Relaxed point defects in BaLu2Te4 (Pnma)

Each is one defect in a periodic cell, named by the atoms that it adds and removes. Nearby atoms may have rearranged, and its site needn't be the most stable one. Unless it was free, the lattice is the bulk crystal's, which may come from another functional.

Lu in place of one Te atom (Ba12Lu25Te47, charge +1, atomic moments summing to 1.1 μB), loosely relaxed in r2SCAN:
84
Lattice="0 -13.2372 0 -13.6619 0 0 0 0 -16.0418" pbc="T T T"
Te -5.137 -12.135 -15.598
Te -5.14 -7.727 -15.597
Te -5.141 -3.306 -15.599
Te -1.242 -12.134 -14.921
Te -1.244 -7.731 -14.818
Te -1.244 -3.299 -14.817
Lu -7.945 -12.134 -14.514
Lu -7.951 -7.721 -14.498
Lu -7.951 -3.307 -14.498
Lu -12.896 -9.945 -14.324
Lu -12.892 -5.514 -14.281
Lu -12.897 -1.086 -14.322
Te -10.892 -12.135 -13.597
Te -10.898 -7.732 -13.585
Te -10.896 -3.301 -13.584
Ba -3.591 -9.948 -13.32
Ba -3.599 -5.519 -13.323
Ba -3.589 -1.089 -13.322
Te -7.234 -9.942 -12.581
Te -7.228 -5.513 -12.595
Te -7.234 -1.087 -12.578
Te -0.371 -9.962 -11.484
Te -0.405 -5.519 -11.497
Te -0.367 -1.075 -11.482
Ba -10.474 -9.93 -10.825
Ba -10.41 -5.519 -10.808
Ba -10.485 -1.114 -10.827
Te -4.063 -12.136 -10.472
Te -4.07 -7.739 -10.537
Te -4.075 -3.296 -10.539
Lu -6.083 -9.899 -9.793
Lu -6.07 -5.519 -9.805
Lu -6.085 -1.132 -9.79
Lu -1.1 -12.138 -9.578
Lu -1.13 -7.714 -9.605
Lu -1.132 -3.323 -9.608
Te -8.248 -12.124 -9.157
Te -8.09 -7.722 -9.237
Te -8.09 -3.313 -9.236
Te -11.965 -7.7 -8.524
Te -11.965 -3.338 -8.525
Te -1.715 -9.944 -7.625
Te -1.704 -5.517 -7.604
Te -1.715 -1.098 -7.624
Lu -10.739 -12.138 -7.309
Te -5.597 -5.516 -6.85
Te -5.588 -9.914 -6.846
Te -5.594 -1.114 -6.844
Lu -12.54 -5.516 -6.517
Lu -12.699 -9.664 -6.438
Lu -12.7 -1.373 -6.44
Lu -7.601 -7.699 -6.28
Lu -7.603 -3.336 -6.278
Lu -7.495 -12.125 -6.187
Te -9.629 -9.905 -5.539
Te -9.612 -5.516 -5.534
Te -9.63 -1.123 -5.537
Ba -3.261 -12.135 -5.324
Ba -3.264 -7.714 -5.303
Ba -3.272 -3.32 -5.299
Te -13.115 -12.137 -4.769
Te -13.31 -7.605 -4.504
Te -13.319 -3.428 -4.506
Te -6.459 -7.729 -3.473
Te -6.464 -3.307 -3.468
Te -6.437 -12.136 -3.436
Ba -10.057 -12.134 -2.716
Ba -10.097 -7.715 -2.738
Ba -10.095 -3.31 -2.742
Te -2.764 -9.944 -2.544
Te -2.828 -5.521 -2.487
Te -2.771 -1.094 -2.539
Lu -0.748 -12.139 -1.837
Lu -0.825 -7.709 -1.724
Lu -0.828 -3.328 -1.725
Lu -5.752 -5.519 -1.551
Lu -5.71 -9.918 -1.549
Lu -5.711 -1.114 -1.548
Te -12.445 -9.924 -1.248
Te -12.451 -5.517 -1.173
Te -12.444 -1.117 -1.247
Te -8.526 -9.919 -0.458
Te -8.526 -1.11 -0.458
Te -8.558 -5.515 -0.449

Lu in place of one Te atom (Ba12Lu25Te47, charge +3, atomic moments summing to 0.9 μB), loosely relaxed in r2SCAN:
84
Lattice="0 -13.2372 0 -13.6619 0 0 0 0 -16.0418" pbc="T T T"
Te -5.137 -12.136 -15.598
Te -5.135 -7.715 -15.594
Te -5.137 -3.319 -15.595
Te -1.248 -12.135 -14.905
Te -1.247 -7.736 -14.808
Te -1.244 -3.295 -14.81
Lu -7.948 -12.135 -14.52
Lu -7.947 -7.72 -14.498
Lu -7.949 -3.31 -14.497
Lu -12.897 -9.944 -14.332
Lu -12.9 -5.514 -14.288
Lu -12.897 -1.087 -14.333
Te -10.895 -12.137 -13.59
Te -10.9 -7.726 -13.609
Te -10.899 -3.305 -13.607
Ba -3.606 -9.934 -13.347
Ba -3.599 -5.517 -13.326
Ba -3.606 -1.107 -13.349
Te -7.264 -9.947 -12.57
Te -7.232 -5.513 -12.596
Te -7.265 -1.082 -12.57
Te -0.36 -9.993 -11.466
Te -0.408 -5.517 -11.502
Te -0.367 -1.045 -11.469
Ba -10.454 -9.864 -10.895
Ba -10.454 -1.165 -10.883
Ba -10.414 -5.517 -10.841
Te -4.215 -12.136 -10.541
Te -4.082 -7.742 -10.539
Te -4.082 -3.295 -10.543
Lu -6.123 -9.839 -9.807
Lu -6.072 -5.517 -9.825
Lu -6.122 -1.197 -9.811
Lu -1.385 -12.137 -9.688
Lu -1.144 -7.712 -9.626
Lu -1.147 -3.325 -9.624
Te -8.111 -7.7 -9.216
Te -8.112 -3.332 -9.214
Te -8.363 -12.137 -9.059
Te -11.964 -7.709 -8.545
Te -11.967 -3.331 -8.542
Te -1.703 -9.967 -7.641
Te -1.704 -5.52 -7.614
Te -1.702 -1.067 -7.64
Lu -10.694 -12.13 -7.093
Te -5.575 -9.905 -6.87
Te -5.561 -5.516 -6.87
Te -5.57 -1.131 -6.873
Lu -12.544 -5.52 -6.539
Lu -12.721 -9.599 -6.44
Lu -12.718 -1.433 -6.44
Lu -7.566 -7.653 -6.27
Lu -7.568 -3.379 -6.27
Lu -7.35 -12.141 -6.145
Te -9.588 -9.91 -5.526
Te -9.614 -5.516 -5.521
Te -9.588 -1.12 -5.533
Ba -3.209 -12.134 -5.31
Ba -3.249 -7.705 -5.288
Ba -3.248 -3.327 -5.291
Te -13.024 -12.135 -4.867
Te -13.303 -7.584 -4.498
Te -13.3 -3.453 -4.502
Te -6.451 -7.737 -3.474
Te -6.454 -3.3 -3.473
Te -6.405 -12.136 -3.413
Ba -10.09 -7.694 -2.68
Ba -10.087 -3.333 -2.682
Ba -10.049 -12.133 -2.642
Te -2.751 -9.947 -2.557
Te -2.752 -1.087 -2.559
Te -2.818 -5.516 -2.493
Lu -0.765 -12.138 -1.783
Lu -0.837 -7.709 -1.707
Lu -0.834 -3.325 -1.711
Lu -5.738 -5.517 -1.557
Lu -5.683 -9.901 -1.529
Lu -5.683 -1.133 -1.53
Te -12.454 -9.929 -1.262
Te -12.452 -1.107 -1.262
Te -12.462 -5.517 -1.177
Te -8.51 -9.919 -0.458
Te -8.509 -1.113 -0.459
Te -8.537 -5.515 -0.441

Lu in place of one Te atom (Ba12Lu25Te47, charge +5), loosely relaxed in r2SCAN:
84
Lattice="0 -13.2372 0 -13.6619 0 0 0 0 -16.0418" pbc="T T T"
Te -5.12 -12.137 -15.628
Te -5.124 -7.707 -15.624
Te -5.124 -3.329 -15.623
Te -1.255 -12.135 -14.796
Te -1.243 -7.744 -14.771
Te -1.243 -3.29 -14.773
Lu -7.926 -12.135 -14.537
Lu -7.924 -7.715 -14.516
Lu -7.924 -3.318 -14.516
Lu -12.88 -9.935 -14.336
Lu -12.904 -5.516 -14.283
Lu -12.881 -1.098 -14.338
Te -10.887 -7.711 -13.664
Te -10.887 -3.322 -13.665
Te -10.876 -12.139 -13.632
Ba -3.625 -9.92 -13.362
Ba -3.621 -1.12 -13.364
Ba -3.596 -5.52 -13.338
Te -7.238 -9.945 -12.588
Te -7.218 -5.516 -12.605
Te -7.238 -1.087 -12.586
Te -0.363 -5.515 -11.477
Te -0.31 -10.015 -11.432
Te -0.314 -1.02 -11.434
Ba -10.383 -9.823 -11.014
Ba -10.38 -1.212 -11.013
Ba -10.409 -5.516 -10.867
Te -4.301 -12.134 -10.561
Te -4.053 -7.736 -10.534
Te -4.053 -3.303 -10.532
Lu -6.117 -9.779 -9.832
Lu -6.064 -5.519 -9.846
Lu -6.111 -1.257 -9.834
Lu -1.507 -12.135 -9.744
Lu -1.125 -7.716 -9.628
Lu -1.125 -3.317 -9.626
Te -8.12 -7.683 -9.218
Te -8.115 -3.348 -9.216
Te -8.517 -12.134 -9.016
Te -11.927 -7.779 -8.517
Te -11.927 -3.257 -8.519
Te -1.642 -9.989 -7.629
Te -1.661 -5.518 -7.62
Te -1.64 -1.043 -7.626
Lu -10.611 -12.13 -6.94
Te -5.574 -9.9 -6.898
Te -5.534 -5.516 -6.895
Te -5.565 -1.14 -6.898
Lu -12.505 -5.516 -6.573
Lu -12.757 -9.447 -6.309
Lu -7.545 -7.62 -6.281
Lu -7.546 -3.416 -6.28
Lu -12.757 -1.584 -6.313
Lu -7.29 -12.144 -6.171
Te -9.616 -9.885 -5.527
Te -9.607 -5.516 -5.509
Te -9.611 -1.138 -5.531
Ba -3.239 -12.133 -5.305
Ba -3.257 -7.701 -5.291
Ba -3.255 -3.333 -5.293
Te -12.932 -12.137 -5.049
Te -13.34 -3.553 -4.453
Te -13.341 -7.477 -4.45
Te -6.476 -7.747 -3.493
Te -6.471 -3.292 -3.495
Te -6.438 -12.139 -3.428
Ba -10.056 -12.133 -2.579
Te -2.767 -9.946 -2.578
Ba -10.097 -7.676 -2.623
Ba -10.093 -3.35 -2.625
Te -2.766 -1.086 -2.582
Te -2.845 -5.514 -2.495
Lu -0.892 -7.705 -1.658
Lu -0.891 -3.325 -1.659
Lu -0.884 -12.136 -1.634
Lu -5.762 -5.518 -1.582
Lu -5.704 -9.9 -1.539
Lu -5.701 -1.138 -1.54
Te -12.511 -9.952 -1.298
Te -12.509 -1.081 -1.297
Te -12.501 -5.515 -1.171
Te -8.519 -9.918 -0.455
Te -8.515 -1.115 -0.457
Te -8.538 -5.516 -0.438

Lu in place of one Te atom (Ba12Lu25Te47, charge +2, atomic moments summing to 0.6 μB), loosely relaxed in r2SCAN:
84
Lattice="0 -13.2372 0 -13.6619 0 0 0 0 -16.0418" pbc="T T T"
Te -5.137 -12.136 -15.601
Te -5.138 -7.718 -15.594
Te -5.138 -3.314 -15.596
Te -1.242 -12.135 -14.915
Te -1.246 -7.733 -14.817
Te -1.245 -3.296 -14.814
Lu -7.946 -12.132 -14.517
Lu -7.951 -7.723 -14.496
Lu -7.951 -3.307 -14.497
Lu -12.896 -9.944 -14.328
Lu -12.895 -5.514 -14.285
Lu -12.896 -1.086 -14.326
Te -10.89 -12.136 -13.599
Te -10.898 -7.73 -13.588
Te -10.895 -3.303 -13.586
Ba -3.59 -9.95 -13.33
Ba -3.593 -5.518 -13.328
Ba -3.588 -1.089 -13.33
Te -7.239 -9.945 -12.576
Te -7.234 -5.514 -12.596
Te -7.242 -1.081 -12.578
Te -0.367 -9.959 -11.485
Te -0.398 -5.512 -11.497
Te -0.366 -1.074 -11.483
Ba -10.467 -9.92 -10.849
Ba -10.41 -5.518 -10.811
Ba -10.471 -1.113 -10.841
Te -4.088 -12.138 -10.485
Te -4.068 -7.735 -10.541
Te -4.064 -3.3 -10.537
Lu -6.078 -9.884 -9.806
Lu -6.068 -5.516 -9.821
Lu -6.078 -1.154 -9.815
Lu -1.148 -12.135 -9.615
Lu -1.128 -7.708 -9.618
Lu -1.124 -3.321 -9.608
Te -8.088 -7.719 -9.23
Te -8.088 -3.313 -9.227
Te -8.257 -12.136 -9.11
Te -11.965 -7.719 -8.522
Te -11.959 -3.327 -8.519
Te -1.739 -9.946 -7.638
Te -1.711 -5.518 -7.609
Te -1.722 -1.081 -7.628
Lu -10.771 -12.117 -7.343
Te -5.59 -9.911 -6.853
Te -5.594 -5.519 -6.859
Te -5.577 -1.132 -6.86
Lu -12.553 -5.52 -6.529
Lu -12.751 -9.663 -6.433
Lu -12.723 -1.372 -6.426
Lu -7.597 -7.686 -6.279
Lu -7.599 -3.352 -6.275
Lu -7.403 -12.154 -6.155
Te -9.624 -9.958 -5.566
Te -9.624 -1.073 -5.571
Te -9.62 -5.518 -5.53
Ba -3.213 -12.133 -5.308
Ba -3.258 -7.707 -5.288
Ba -3.254 -3.327 -5.291
Te -13.123 -12.136 -4.762
Te -13.303 -7.6 -4.5
Te -13.298 -3.442 -4.5
Te -6.465 -7.736 -3.475
Te -6.467 -3.302 -3.473
Te -6.419 -12.136 -3.42
Ba -10.078 -12.128 -2.685
Ba -10.102 -7.709 -2.707
Ba -10.098 -3.322 -2.701
Te -2.771 -9.938 -2.541
Te -2.827 -5.516 -2.489
Te -2.771 -1.096 -2.542
Lu -0.759 -12.137 -1.824
Lu -0.831 -7.708 -1.72
Lu -0.83 -3.328 -1.718
Lu -5.752 -5.517 -1.553
Lu -5.702 -9.905 -1.531
Lu -5.703 -1.129 -1.532
Te -12.453 -9.921 -1.25
Te -12.457 -5.517 -1.177
Te -12.452 -1.115 -1.249
Te -8.523 -9.921 -0.459
Te -8.523 -1.107 -0.459
Te -8.554 -5.516 -0.445

Lu in place of one Te atom (Ba12Lu25Te47, charge +4, atomic moments summing to 0.3 μB), relaxed in r2SCAN:
84
Lattice="0 -13.2372 0 -13.6619 0 0 0 0 -16.0418" pbc="T T T"
Te -5.128 -12.136 -15.611
Te -5.134 -7.713 -15.602
Te -5.132 -3.322 -15.602
Te -1.25 -12.135 -14.856
Te -1.243 -7.736 -14.794
Te -1.244 -3.295 -14.786
Lu -7.937 -12.134 -14.528
Lu -7.941 -7.722 -14.501
Lu -7.94 -3.31 -14.503
Lu -12.888 -9.937 -14.334
Lu -12.895 -5.517 -14.287
Lu -12.888 -1.093 -14.335
Te -10.886 -12.136 -13.615
Te -10.893 -7.722 -13.621
Te -10.891 -3.313 -13.631
Ba -3.614 -9.93 -13.348
Ba -3.597 -5.521 -13.331
Ba -3.613 -1.108 -13.347
Te -7.253 -9.95 -12.573
Te -7.23 -5.514 -12.603
Te -7.249 -1.08 -12.576
Te -0.35 -9.988 -11.464
Te -0.384 -5.513 -11.49
Te -0.343 -1.039 -11.459
Ba -10.436 -9.873 -10.93
Ba -10.431 -1.171 -10.947
Ba -10.411 -5.514 -10.849
Te -4.222 -12.137 -10.533
Te -4.071 -7.736 -10.539
Te -4.068 -3.3 -10.537
Lu -6.11 -9.819 -9.82
Lu -6.073 -5.517 -9.841
Lu -6.109 -1.216 -9.822
Lu -1.39 -12.131 -9.7
Lu -1.144 -7.712 -9.632
Lu -1.139 -3.317 -9.63
Te -8.114 -7.699 -9.223
Te -8.113 -3.333 -9.219
Te -8.384 -12.134 -9.048
Te -11.958 -7.748 -8.531
Te -11.953 -3.268 -8.522
Te -1.712 -9.964 -7.633
Te -1.689 -5.515 -7.623
Te -1.693 -1.061 -7.626
Lu -10.629 -12.124 -7.067
Te -5.572 -9.894 -6.878
Te -5.549 -5.515 -6.888
Te -5.568 -1.142 -6.88
Lu -12.531 -5.519 -6.569
Lu -12.774 -9.553 -6.39
Lu -12.774 -1.504 -6.353
Lu -7.554 -7.63 -6.285
Lu -7.558 -3.402 -6.281
Lu -7.309 -12.138 -6.161
Te -9.609 -9.894 -5.557
Te -9.618 -1.135 -5.563
Te -9.616 -5.516 -5.52
Ba -3.229 -12.131 -5.306
Ba -3.257 -7.698 -5.286
Ba -3.263 -3.336 -5.287
Te -12.959 -12.14 -4.912
Te -13.318 -7.546 -4.493
Te -13.332 -3.512 -4.48
Te -6.466 -7.742 -3.485
Te -6.468 -3.296 -3.481
Te -6.426 -12.137 -3.419
Ba -10.084 -7.686 -2.651
Ba -10.083 -3.344 -2.652
Ba -10.047 -12.132 -2.612
Te -2.751 -9.947 -2.566
Te -2.753 -1.087 -2.572
Te -2.834 -5.516 -2.491
Lu -0.807 -12.138 -1.712
Lu -0.861 -7.704 -1.683
Lu -0.866 -3.329 -1.673
Lu -5.751 -5.519 -1.561
Lu -5.688 -9.899 -1.53
Lu -5.687 -1.135 -1.53
Te -12.474 -9.933 -1.278
Te -12.473 -1.105 -1.279
Te -12.477 -5.515 -1.182
Te -8.511 -9.919 -0.458
Te -8.509 -1.113 -0.459
Te -8.539 -5.516 -0.435

Lu in place of one Ba atom (Ba11Lu25Te48, charge +1), relaxed in r2SCAN:
84
Lattice="0 -13.2372 0 -13.6619 0 0 0 0 -16.0418" pbc="T T T"
Te -5.149 -12.137 -15.576
Te -5.141 -7.719 -15.593
Te -5.142 -3.313 -15.594
Te -1.205 -12.133 -14.855
Te -1.212 -7.708 -14.818
Te -1.212 -3.318 -14.82
Lu -7.967 -12.133 -14.519
Lu -7.941 -7.7 -14.492
Lu -7.942 -3.328 -14.491
Lu -12.856 -9.924 -14.321
Lu -12.857 -5.511 -14.291
Lu -12.856 -1.1 -14.319
Te -10.881 -12.133 -13.518
Te -10.87 -7.718 -13.519
Te -10.871 -3.31 -13.518
Ba -3.557 -9.916 -13.377
Ba -3.557 -1.12 -13.376
Ba -3.592 -5.517 -13.335
Te -7.2 -9.935 -12.596
Te -7.201 -1.09 -12.594
Te -7.236 -5.512 -12.549
Te -0.383 -9.877 -11.505
Te -0.405 -5.514 -11.477
Te -0.387 -1.152 -11.505
Ba -10.401 -9.916 -10.762
Ba -10.402 -1.115 -10.76
Ba -10.449 -5.514 -10.735
Te -4.063 -7.738 -10.527
Te -4.063 -3.294 -10.525
Te -4.027 -12.136 -10.377
Lu -6.152 -9.842 -9.836
Lu -6.044 -5.516 -9.773
Lu -6.151 -1.188 -9.834
Lu -0.839 -12.133 -9.685
Lu -1.138 -7.686 -9.574
Lu -1.136 -3.341 -9.574
Te -8.043 -12.134 -9.209
Te -8.091 -7.691 -9.169
Te -8.089 -3.338 -9.168
Te -12.004 -7.739 -8.458
Te -12.005 -3.291 -8.455
Te -11.846 -12.134 -8.442
Te -1.653 -10.02 -7.582
Te -1.745 -5.513 -7.553
Te -1.654 -1.01 -7.578
Lu -3.724 -12.134 -7.456
Te -5.602 -9.96 -6.83
Te -5.568 -5.517 -6.805
Te -5.601 -1.071 -6.828
Lu -12.597 -5.517 -6.467
Lu -12.481 -9.942 -6.41
Lu -12.481 -1.086 -6.41
Lu -7.671 -12.134 -6.19
Lu -7.625 -7.65 -6.208
Lu -7.624 -3.381 -6.209
Te -9.581 -9.889 -5.504
Te -9.642 -5.514 -5.503
Te -9.582 -1.14 -5.505
Ba -3.229 -7.837 -5.221
Ba -3.227 -3.199 -5.223
Te -13.182 -12.133 -4.554
Te -13.286 -7.734 -4.56
Te -13.285 -3.297 -4.564
Te -6.443 -7.735 -3.462
Te -6.444 -3.303 -3.462
Te -6.503 -12.135 -3.448
Ba -10.087 -12.131 -2.683
Ba -10.103 -7.72 -2.684
Ba -10.102 -3.305 -2.683
Te -2.781 -5.517 -2.528
Te -2.797 -9.923 -2.432
Te -2.797 -1.111 -2.436
Lu -0.848 -12.137 -1.839
Lu -0.818 -7.748 -1.742
Lu -0.817 -3.286 -1.745
Lu -5.714 -9.954 -1.562
Lu -5.691 -5.517 -1.557
Lu -5.714 -1.079 -1.564
Te -12.446 -9.932 -1.216
Te -12.451 -5.517 -1.202
Te -12.445 -1.101 -1.213
Te -8.515 -5.515 -0.453
Te -8.532 -9.907 -0.424
Te -8.532 -1.122 -0.423
